Relaxed structures from a DFT study of these cases:
- a regular Si-Si bond with added 2 H near the interface of SiO2 on Si(001) (model 2)
- a regular Si-Si bond near the interface of SiO2 on Si(001) (model 2)

They can include metastable forms and reference structures, such as a clean host or a free molecule. Learned potentials proposed many of the starting structures, and made any amorphous part.

A periodic cell (H8O84Si167, charge +2), relaxed in r2SCAN:
259
Lattice="12.1738 0 0 0 12.1738 0 0.0833 -0.0539 29.9199" pbc="T T T"
H 12.144 8.195 0.061
Si 9.079 6.955 0.208
Si 7.011 10.743 0.542
Si 4.133 5.272 0.683
O 7.869 7.936 0.688
Si 0.964 0.39 0.768
O 8.627 5.577 0.929
Si 10.069 3.006 1.076
O 3.933 6.827 1.086
Si 11.181 7.761 1.089
H 3.541 1.241 1.162
Si 4.929 1.769 1.232
Si 0.031 4.097 1.216
O 2.073 11.424 1.153
Si 10.924 11.638 1.229
O 3.02 9.116 1.914
Si 7.332 8.854 1.953
Si 6.166 0.063 2.221
Si 8.755 4.595 2.231
Si 1.157 2.33 2.267
Si 4.76 3.773 2.378
Si 3.577 7.668 2.437
Si 9.948 1.147 2.469
Si 12.077 6.074 2.46
Si 11.019 9.665 2.462
Si 2.538 10.58 2.471
Si 6.761 4.29 3.543
Si 5.618 8.024 3.538
Si 7.957 0.675 3.635
Si 9.058 9.21 3.626
Si 4.377 11.518 3.634
Si 2.972 3.016 3.674
Si 1.819 6.687 3.707
Si 10.296 5.469 3.82
Si 0.656 10.236 3.836
Si 11.678 1.815 3.858
Si 6.16 6.145 4.912
Si 3.701 1.188 4.988
Si 7.338 2.495 4.994
Si 9.669 7.367 5.044
Si 4.972 9.744 5.041
Si 8.522 11.016 5.027
Si 11.004 3.663 5.148
Si 2.419 4.851 5.054
Si 0.077 12.123 5.136
Si 1.253 8.445 5.175
Si 4.319 5.5 6.317
Si 1.92 0.585 6.432
Si 5.517 1.856 6.361
Si 9.145 3.053 6.426
Si 7.892 6.73 6.415
Si 11.528 7.908 6.437
Si 3.134 9.115 6.417
Si 6.741 10.398 6.429
Si 10.363 11.567 6.415
Si 0.641 4.288 6.486
Si 4.918 3.689 7.73
Si 6.139 0.056 7.77
Si 9.769 1.222 7.778
Si 1.272 2.425 7.784
Si 8.543 4.898 7.766
Si 12.173 6.11 7.82
Si 3.717 7.294 7.76
Si 7.319 8.562 7.782
Si 10.968 9.752 7.787
Si 2.519 10.943 7.79
Si 11.605 1.817 9.142
Si 3.095 3.07 9.119
Si 6.737 4.278 9.133
Si 1.862 6.742 9.127
Si 5.509 7.941 9.147
Si 9.143 9.159 9.145
Si 0.649 10.364 9.121
Si 4.333 11.598 9.139
Si 7.965 0.637 9.157
Si 10.354 5.491 9.166
Si 0.049 -0.009 10.518
Si 3.698 1.242 10.493
Si 7.354 2.461 10.52
Si 10.976 3.645 10.497
Si 2.471 4.907 10.466
Si 6.162 6.123 10.488
Si 9.765 7.35 10.501
Si 1.25 8.563 10.511
Si 4.92 9.779 10.511
Si 8.566 10.984 10.525
Si 0.635 4.295 11.816
Si 4.328 5.5 11.802
Si 1.883 0.613 11.87
Si 5.527 1.816 11.861
Si 9.173 3.063 11.911
Si 7.969 6.76 11.886
Si 11.57 7.982 11.87
Si 3.07 9.228 11.859
Si 6.743 10.385 11.885
Si 10.399 11.565 11.903
Si 3.728 7.354 13.098
Si 1.281 2.48 13.155
Si 4.935 3.675 13.169
Si 8.593 4.955 13.247
Si 12.155 6.125 13.158
Si 6.065 -0.012 13.268
Si 9.771 1.207 13.257
Si 7.416 8.601 13.268
Si 11.003 9.764 13.342
Si 2.462 10.997 13.331
Si 1.874 6.74 14.349
Si 11.65 1.887 14.517
Si 3.132 3.033 14.506
Si 5.53 8.015 14.509
Si 7.904 0.56 14.586
Si 6.786 4.247 14.562
Si 10.412 5.548 14.669
Si 0.624 10.434 14.743
Si 4.283 11.551 14.741
Si 9.175 9.255 14.783
Si 2.486 4.942 15.667
Si 5.84 6.055 15.673
Si 7.427 2.427 15.896
Si 11.025 3.669 15.927
Si 1.37 8.452 15.85
Si 12.173 0.189 16.041
Si 3.686 1.298 15.998
Si 9.564 7.301 16.067
Si 4.892 9.637 16.1
Si 8.489 11.067 16.18
O 8.134 6.756 16.754
Si 0.704 4.476 17.101
Si 4.027 6.035 17.102
Si 10.111 0.32 17.246
Si 5.581 2.011 17.233
Si 9.362 2.628 17.239
Si 3.301 8.31 17.297
Si 1.824 0.864 17.386
H 8.21 6.172 17.522
Si 0.124 7.498 17.52
Si 6.709 10.075 17.527
O 10.541 7.661 17.602
O 0.342 5.93 17.849
O 5.406 3.456 17.974
H 2.226 11.877 18.218
O 5.942 0.963 18.415
Si 1.534 2.91 18.604
O 9.102 3.392 18.689
Si 4.296 4.366 18.717
H 0.443 8.319 18.686
O 10.303 9.987 18.794
O 3.065 8.568 18.904
O 3.014 3.444 19.048
Si 10.125 8.445 19.131
Si 5.969 11.659 19.057
O 8.627 7.958 19.341
Si 7.065 8.469 19.316
Si 10.58 11.527 19.285
O 6.174 7.097 19.415
O 4.493 11.309 19.623
O 12.13 11.701 19.746
O 0.625 2.889 19.936
O 4.886 4.907 20.107
Si 8.952 3.128 20.295
O 7.02 11.638 20.289
O 11.05 8.077 20.358
O 8.06 1.81 20.517
Si 2.964 8.306 20.514
H 6.797 9.198 20.571
O 9.635 11.841 20.56
Si 5.388 6.341 20.652
O 2.335 -0.001 20.838
O 10.4 2.84 20.927
O 1.475 7.796 20.873
Si 8.198 0.282 21.026
O 8.252 4.387 21.026
O 4.092 7.247 21.006
Si 3.655 11.236 21.007
Si 0.751 12.027 21.14
Si 11.955 2.665 21.293
O 3.214 9.704 21.259
Si 12.157 7.663 21.488
O 11.799 6.114 21.697
O 0.125 1.178 21.806
O 6.365 5.984 21.89
O 0.562 10.802 22.133
O 4.601 11.699 22.215
Si 7.324 4.731 22.331
H 8.083 0.164 22.477
O 0.147 3.683 22.469
O 6.513 3.382 22.739
O 11.966 8.514 22.855
Si 12.025 5.178 22.991
Si 12.115 10.047 23.405
O 8.206 5.171 23.612
O 1.132 5.77 23.745
O 10.664 10.685 23.733
Si 4.567 -0.037 23.776
O 4.914 1.536 23.79
O 10.773 5.295 23.98
Si 6.075 2.603 24.105
O 3.079 11.791 24.316
Si 9.412 4.758 24.627
O 9.553 3.144 24.718
O 0.96 10.217 24.66
O 5.669 11.368 24.652
O 7.327 1.822 24.791
O 8.178 10.623 24.756
O 3.226 5.182 25.026
O 5.59 6.334 24.955
O 6.305 8.857 24.957
Si 9.707 11.059 24.994
O 5.481 3.717 25.1
O 9.664 0.505 25.187
Si 1.648 5.392 25.22
Si 8.829 1.88 25.421
Si 6.708 10.367 25.359
Si 2.305 10.83 25.364
Si 4.736 5.076 25.512
O 0.954 3.978 25.648
O 3.272 9.625 25.839
Si 6.033 7.578 25.89
O 9.207 5.434 26.083
O 1.285 6.631 26.198
O 10.305 10.146 26.184
O 2.887 2.37 26.526
O 7.373 7.22 26.718
O 1.979 11.653 26.708
O 0.411 1.556 26.834
Si 1.374 2.883 26.78
O 4.848 7.892 26.945
O 8.758 2.195 27.001
O 6.673 10.523 26.987
H 3.617 2.602 27.111
O 4.729 5.151 27.126
Si 8.276 6.008 27.281
Si 3.708 8.978 27.271
O 12 8.496 27.496
Si 0.856 0.189 27.62
Si 1.078 7.429 27.596
Si 11.087 9.853 27.561
O 7.309 4.792 27.765
O 2.41 8.293 27.947
O 11.927 11.209 27.864
O 5.419 2.91 28.084
O 1.225 3.662 28.173
Si 5.772 4.498 28.16
O 5.502 0.291 28.268
O 4.383 10.074 28.27
Si 5.811 10.861 28.349
O 9.263 0.139 28.494
Si 8.869 1.71 28.526
O 9.149 6.591 28.522
O 0.897 6.261 28.723
O 9.952 9.762 28.74
Si 5.86 1.671 29.043
O 1.334 0.655 29.106
O 7.454 1.827 29.293
Si 1.326 4.788 29.305
O 9.878 2.637 29.387
O 5.505 5.123 29.617
Si 9.373 11.078 29.575
O 2.885 4.775 29.795

A periodic cell (H8O84Si167, charge +1, net moment 1 μB), relaxed in r2SCAN:
259
Lattice="12.1738 0 0 0 12.1738 0 0.0833 -0.0539 29.9199" pbc="T T T"
H 12.133 8.171 0.063
Si 9.073 6.94 0.206
Si 7.028 10.74 0.526
Si 4.114 5.237 0.663
O 7.858 7.923 0.667
Si 0.94 0.397 0.806
O 8.608 5.565 0.926
H 3.533 1.224 1.109
Si 10.068 2.997 1.083
O 3.862 6.786 1.065
Si 11.167 7.744 1.09
O 2.043 11.409 1.149
Si 4.92 1.751 1.207
Si 0.031 4.086 1.211
Si 10.911 11.633 1.25
Si 7.314 8.838 1.93
O 2.978 9.084 1.901
Si 6.148 0.042 2.204
Si 8.736 4.577 2.225
Si 1.137 2.322 2.291
Si 4.741 3.745 2.366
Si 3.539 7.635 2.418
Si 9.919 1.136 2.476
Si 12.055 6.053 2.459
Si 10.989 9.644 2.46
Si 2.51 10.553 2.458
Si 6.74 4.262 3.531
Si 5.59 7.99 3.51
Si 7.927 0.653 3.632
Si 9.025 9.182 3.622
Si 4.356 11.488 3.615
Si 2.96 2.991 3.674
Si 1.788 6.656 3.709
Si 10.272 5.445 3.819
Si 0.624 10.212 3.832
Si 11.647 1.802 3.867
Si 6.13 6.115 4.895
Si 3.677 1.151 4.977
Si 7.306 2.468 4.99
Si 9.634 7.338 5.036
Si 4.934 9.701 5.014
Si 8.485 10.987 5.016
Si 2.393 4.819 5.051
Si 0.041 12.095 5.129
Si 10.972 3.642 5.155
Si 1.216 8.413 5.164
Si 4.287 5.472 6.308
Si 1.891 0.556 6.416
Si 5.485 1.823 6.353
Si 9.11 3.025 6.425
Si 7.851 6.698 6.408
Si 11.486 7.88 6.432
Si 3.091 9.083 6.402
Si 6.699 10.355 6.407
Si 10.327 11.537 6.407
Si 0.612 4.258 6.487
Si 6.092 0.003 7.744
Si 4.877 3.654 7.716
Si 3.672 7.261 7.745
Si 9.737 1.188 7.77
Si 1.243 2.384 7.775
Si 8.504 4.867 7.761
Si 12.139 6.081 7.811
Si 7.276 8.526 7.77
Si 10.923 9.72 7.779
Si 2.469 10.903 7.771
Si 7.923 0.572 9.119
Si 11.58 1.775 9.135
Si 3.056 3.042 9.113
Si 6.685 4.243 9.119
Si 1.815 6.719 9.12
Si 5.452 7.915 9.131
Si 9.097 9.119 9.139
Si 0.601 10.336 9.111
Si 4.282 11.562 9.112
Si 10.312 5.461 9.157
Si 3.656 1.195 10.469
Si 7.29 2.384 10.458
Si 10.947 3.606 10.474
Si 2.417 4.877 10.455
Si 6.103 6.094 10.463
Si 9.722 7.311 10.498
Si 1.195 8.538 10.501
Si 4.868 9.751 10.494
Si 8.531 10.94 10.518
Si 12.181 12.12 10.53
Si 5.477 1.764 11.835
Si 9.114 2.958 11.813
Si 0.58 4.286 11.824
Si 4.26 5.481 11.786
Si 3.007 9.214 11.838
Si 1.856 0.588 11.866
Si 7.898 6.72 11.856
Si 11.525 7.949 11.871
Si 6.696 10.354 11.86
Si 10.366 11.49 11.921
Si 1.238 2.455 13.14
Si 4.871 3.625 13.111
Si 8.475 4.807 13.093
Si 3.646 7.345 13.074
Si 9.723 1.151 13.23
Si 12.065 6.098 13.186
Si 7.351 8.577 13.241
Si 2.442 10.975 13.337
Si 6.046 12.127 13.265
Si 10.962 9.689 13.39
Si 1.798 6.773 14.376
Si 5.441 7.969 14.444
Si 11.601 1.844 14.482
Si 3.078 3.039 14.486
Si 6.675 4.213 14.47
Si 10.188 5.443 14.52
Si 7.883 0.525 14.606
Si 9.112 9.117 14.792
Si 0.629 10.399 14.766
Si 4.288 11.509 14.757
Si 2.524 4.986 15.66
Si 6.107 6.124 15.69
Si 7.4 2.45 15.849
Si 10.969 3.656 15.824
H 11.097 7.397 15.855
Si 1.529 8.515 15.948
Si 12.169 0.185 16.035
Si 3.681 1.296 15.958
Si 9.111 6.999 15.961
Si 5 9.597 16.113
Si 8.53 11.01 16.175
O 7.539 6.613 16.348
Si 0.633 4.542 16.974
Si 4.154 6.014 17.028
Si 11.997 7.48 17.055
Si 5.577 1.992 17.205
Si 9.347 2.624 17.201
Si 10.126 0.303 17.267
H 9.662 6.853 17.316
Si 3.431 8.287 17.312
Si 1.815 0.949 17.351
O 0.15 5.992 17.63
Si 6.843 9.979 17.56
O 5.326 3.339 18.08
O 11.324 8.323 18.241
H 2.185 11.998 18.246
O 6.028 0.849 18.255
Si 1.478 3.034 18.525
O 9.122 3.386 18.656
Si 4.29 4.407 18.713
O 3.109 8.57 18.9
Si 6.05 11.609 19.029
O 2.911 3.619 19.063
O 9.868 10.206 19.231
O 8.926 7.836 19.394
Si 7.373 8.385 19.35
Si 10.311 8.68 19.436
Si 10.491 11.686 19.433
O 6.341 7.12 19.488
O 4.557 11.353 19.619
O 0.479 2.95 19.794
O 12.07 11.689 19.854
O 4.921 4.964 20.089
Si 8.911 3.222 20.261
O 7.086 11.711 20.274
O 7.891 2.001 20.522
Si 3.023 8.344 20.507
H 7.165 9.2 20.568
O 9.665 0.119 20.688
Si 5.456 6.382 20.65
O 2.349 0.037 20.78
O 11.133 8.609 20.805
O 1.542 7.846 20.914
O 10.327 2.893 20.959
O 8.271 4.517 20.994
O 4.173 7.31 20.999
Si 3.677 11.286 20.972
Si 8.126 0.492 21.052
Si 11.909 2.753 21.21
O 3.256 9.755 21.24
Si 0.776 12.106 21.167
Si 0.105 7.868 21.662
O 0.187 1.308 21.765
O 11.768 6.343 21.774
O 6.359 6.015 21.947
O 4.578 11.759 22.216
O 0.148 3.834 22.317
Si 7.37 4.796 22.326
O 0.682 10.974 22.286
H 7.933 0.366 22.498
O 6.598 3.429 22.757
Si 12.041 5.281 22.949
O 0.141 8.611 23.109
Si 0.073 10.178 23.533
O 8.271 5.219 23.607
O 1.182 5.785 23.719
Si 4.615 0.019 23.768
O 4.983 1.585 23.775
O 10.734 10.711 23.772
O 10.839 5.316 24.011
Si 6.141 2.645 24.103
O 3.157 11.903 24.411
Si 9.463 4.783 24.621
O 5.73 11.396 24.61
O 9.597 3.168 24.722
O 7.37 1.849 24.814
O 0.989 10.446 24.849
O 8.228 10.638 24.758
O 6.344 8.876 24.944
O 3.263 5.191 25.015
O 5.625 6.352 24.953
Si 9.753 11.081 25.007
O 5.532 3.741 25.113
O 9.703 0.526 25.209
Si 1.679 5.388 25.188
Si 6.748 10.39 25.333
Si 8.875 1.905 25.424
Si 4.77 5.094 25.505
Si 2.402 10.954 25.472
O 0.996 3.963 25.603
Si 6.073 7.6 25.877
O 3.338 9.693 25.866
O 9.24 5.44 26.088
O 1.309 6.603 26.2
O 10.327 10.169 26.213
O 2.923 2.42 26.577
O 7.41 7.239 26.711
O 0.461 1.542 26.814
Si 1.39 2.895 26.764
O 4.889 7.909 26.935
O 2.149 11.726 26.867
O 8.801 2.216 27.009
O 6.689 10.541 26.967
O 4.748 5.169 27.123
H 3.643 2.671 27.165
Si 8.302 6.017 27.271
Si 3.752 8.991 27.275
O 12.037 8.491 27.493
Si 1.114 7.423 27.584
Si 11.142 9.86 27.561
Si 0.913 0.214 27.66
O 7.325 4.812 27.769
O 2.448 8.29 27.924
O 12.01 11.199 27.857
O 5.444 2.923 28.081
O 1.147 3.684 28.14
Si 5.789 4.514 28.154
O 5.516 0.296 28.253
O 4.427 10.058 28.306
Si 5.841 10.869 28.335
O 9.289 0.136 28.488
Si 8.891 1.707 28.521
O 9.17 6.587 28.522
O 0.938 6.276 28.737
O 10.013 9.768 28.751
Si 5.878 1.674 29.029
O 1.288 0.724 29.159
O 7.472 1.815 29.285
Si 1.322 4.78 29.289
O 9.894 2.628 29.396
O 5.505 5.124 29.618
Si 9.399 11.075 29.568
O 2.891 4.705 29.752

A periodic cell (H8O84Si167, charge +1, net moment 1 μB), relaxed in r2SCAN:
259
Lattice="12.1738 0 0 0 12.1738 0 0.0833 -0.0539 29.9199" pbc="T T T"
H 12.132 8.178 0.062
Si 9.071 6.942 0.193
Si 7.031 10.748 0.526
Si 4.113 5.239 0.654
O 7.856 7.925 0.658
Si 0.933 0.407 0.818
O 8.607 5.566 0.913
H 3.531 1.227 1.092
Si 10.069 3.003 1.087
O 3.851 6.785 1.059
Si 11.162 7.749 1.085
O 2.035 11.414 1.148
Si 4.916 1.755 1.2
Si 0.032 4.092 1.214
Si 10.906 11.641 1.255
Si 7.311 8.839 1.922
O 2.969 9.085 1.895
Si 6.142 0.046 2.202
Si 8.731 4.583 2.217
Si 1.13 2.328 2.301
Si 4.734 3.747 2.36
Si 3.531 7.636 2.412
Si 9.911 1.142 2.479
Si 12.048 6.059 2.458
Si 10.98 9.646 2.457
Si 2.503 10.553 2.455
Si 6.733 4.26 3.525
Si 5.583 7.988 3.505
Si 7.918 0.653 3.634
Si 9.018 9.18 3.62
Si 4.349 11.487 3.611
Si 2.957 2.993 3.674
Si 1.782 6.658 3.707
Si 10.264 5.447 3.815
Si 0.617 10.213 3.829
Si 11.637 1.806 3.871
Si 6.119 6.109 4.89
Si 3.668 1.149 4.975
Si 7.295 2.468 4.989
Si 2.384 4.818 5.049
Si 9.624 7.336 5.035
Si 4.926 9.699 5.01
Si 8.475 10.983 5.015
Si 0.03 12.094 5.127
Si 10.96 3.645 5.157
Si 1.208 8.413 5.161
Si 4.276 5.464 6.308
Si 1.88 0.554 6.413
Si 5.474 1.818 6.352
Si 9.097 3.024 6.425
Si 7.838 6.689 6.403
Si 11.479 7.874 6.43
Si 3.084 9.078 6.4
Si 6.689 10.35 6.407
Si 10.319 11.532 6.406
Si 0.603 4.256 6.484
Si 6.08 -0.002 7.743
Si 4.861 3.643 7.72
Si 3.659 7.252 7.743
Si 9.726 1.185 7.766
Si 1.234 2.382 7.773
Si 8.487 4.861 7.764
Si 12.129 6.075 7.811
Si 7.257 8.512 7.764
Si 10.915 9.712 7.776
Si 2.456 10.898 7.766
Si 7.911 0.573 9.115
Si 11.571 1.77 9.13
Si 3.041 3.027 9.124
Si 6.665 4.238 9.122
Si 1.805 6.706 9.122
Si 5.436 7.904 9.132
Si 9.085 9.101 9.121
Si 0.596 10.322 9.111
Si 4.266 11.556 9.109
Si 10.3 5.449 9.155
Si 3.64 1.175 10.485
Si 7.28 2.384 10.462
Si 10.936 3.596 10.476
Si 2.406 4.865 10.463
Si 6.074 6.083 10.473
Si 9.71 7.299 10.49
Si 1.187 8.521 10.506
Si 4.833 9.739 10.488
Si 8.508 10.921 10.487
Si 12.174 12.113 10.517
Si 5.466 1.766 11.84
Si 9.101 2.962 11.823
Si 0.57 4.263 11.828
Si 4.233 5.477 11.813
Si 7.884 6.713 11.843
Si 6.665 10.358 11.826
Si 1.84 0.545 11.885
Si 11.515 7.925 11.867
Si 2.995 9.186 11.86
Si 10.345 11.466 11.873
Si 1.235 2.427 13.138
Si 4.871 3.623 13.13
Si 8.49 4.829 13.11
Si 3.618 7.329 13.13
Si 9.687 1.104 13.185
Si 12.07 6.081 13.191
Si 7.312 8.581 13.192
Si 6.022 12.115 13.251
Si 10.949 9.687 13.352
Si 2.403 10.919 13.378
Si 11.574 1.747 14.414
Si 1.76 6.749 14.433
Si 3.076 3.015 14.497
Si 6.684 4.233 14.482
Si 10.218 5.446 14.547
Si 5.452 7.957 14.458
Si 7.857 0.51 14.594
Si 9.071 9.152 14.698
Si 4.273 11.492 14.748
Si 0.571 10.317 14.818
Si 10.923 3.536 15.727
Si 2.527 4.958 15.679
Si 6.169 6.145 15.735
Si 7.389 2.445 15.828
Si 9.149 7.096 15.889
Si 12.146 0.139 16.019
Si 3.676 1.265 15.966
Si 1.314 8.387 16.076
Si 4.962 9.586 16.1
Si 8.501 10.989 16.157
O 7.631 6.619 16.378
Si 0.588 4.342 16.867
Si 4.163 6.033 17.038
H 9.877 7.295 17.144
Si 10.105 0.277 17.245
Si 5.579 1.986 17.199
Si 9.331 2.579 17.183
Si 1.814 0.855 17.348
Si 3.37 8.309 17.309
O 11.964 5.681 17.417
Si 6.808 9.961 17.555
Si 0.371 7.13 17.852
O 5.323 3.334 18.072
O 6.096 0.86 18.24
H 2.189 11.869 18.198
Si 1.478 2.943 18.494
O 9.128 3.342 18.64
Si 4.268 4.395 18.694
H 1.544 6.795 18.693
O 11.396 7.793 18.743
O 3.161 8.678 18.909
O 2.895 3.584 19.008
O 10.193 10.09 18.989
Si 6.054 11.618 19.012
Si 7.302 8.405 19.396
Si 10.579 11.619 19.367
O 6.311 7.1 19.48
O 8.87 7.939 19.563
Si 10.34 8.617 19.612
O 4.557 11.442 19.612
O 0.479 2.917 19.766
O 12.135 11.749 19.85
O 4.866 4.949 20.087
Si 8.922 3.168 20.245
O 7.093 11.656 20.256
O 7.957 1.908 20.514
Si 3.034 8.419 20.514
Si 5.411 6.368 20.638
H 6.965 9.209 20.591
O 9.677 12.086 20.631
O 2.379 0.074 20.818
O 10.338 2.85 20.947
O 1.51 8.052 20.936
Si 8.176 0.391 21.028
O 8.256 4.459 20.965
O 4.123 7.302 20.981
Si 3.721 11.343 20.99
O 11.032 8.776 21.059
Si 0.804 -0.031 21.191
Si 11.924 2.765 21.193
O 3.362 9.8 21.27
O 0.219 1.345 21.8
O 11.815 6.449 21.78
Si 0.105 7.995 21.752
O 6.34 5.99 21.917
O 0.145 3.909 22.24
O 4.625 11.831 22.227
Si 7.359 4.775 22.294
O 0.696 11.001 22.302
H 8.008 0.269 22.477
O 6.589 3.413 22.738
Si 12.049 5.337 22.92
O 0.21 8.664 23.23
O 8.265 5.212 23.569
Si 0.093 10.246 23.582
O 1.187 5.798 23.72
Si 4.634 0.057 23.789
O 4.973 1.625 23.832
O 10.744 10.763 23.784
O 10.829 5.347 23.962
Si 6.153 2.671 24.114
O 3.175 11.928 24.42
Si 9.462 4.805 24.59
O 5.747 11.43 24.628
O 9.615 3.194 24.721
O 7.388 1.874 24.812
O 8.24 10.665 24.775
O 5.604 6.394 24.943
O 6.348 8.907 24.943
O 0.982 10.558 24.903
O 3.265 5.184 25.013
Si 9.763 11.113 25.023
O 5.577 3.792 25.113
O 9.715 0.555 25.229
Si 1.682 5.392 25.187
Si 6.759 10.415 25.345
Si 8.889 1.936 25.429
Si 4.775 5.122 25.501
Si 2.421 11.007 25.505
O 0.988 3.971 25.594
Si 6.069 7.629 25.872
O 3.33 9.722 25.881
O 9.232 5.471 26.053
O 1.32 6.604 26.206
O 10.342 10.192 26.219
O 2.925 2.459 26.578
O 7.405 7.257 26.703
O 0.467 1.551 26.816
Si 1.385 2.911 26.762
O 4.892 7.938 26.936
O 2.196 11.775 26.909
O 8.808 2.248 27.013
O 6.696 10.55 26.979
O 4.754 5.195 27.12
H 3.637 2.686 27.185
Si 8.302 6.034 27.252
Si 3.751 9.012 27.284
O 12.044 8.499 27.491
Si 1.121 7.43 27.586
Si 11.159 9.874 27.564
Si 0.928 0.235 27.676
O 7.33 4.829 27.756
O 2.452 8.3 27.93
O 12.042 11.203 27.861
O 5.448 2.938 28.073
O 1.125 3.703 28.134
Si 5.794 4.53 28.146
O 5.522 0.31 28.251
O 4.428 10.076 28.318
Si 5.844 10.883 28.343
O 9.291 0.15 28.483
Si 8.895 1.724 28.521
O 9.171 6.597 28.507
O 0.943 6.289 28.744
O 10.027 9.785 28.752
Si 5.882 1.69 29.024
O 1.278 0.755 29.177
O 7.476 1.831 29.284
Si 1.321 4.789 29.289
O 9.901 2.636 29.399
O 5.509 5.132 29.614
Si 9.402 11.089 29.564
O 2.894 4.701 29.737
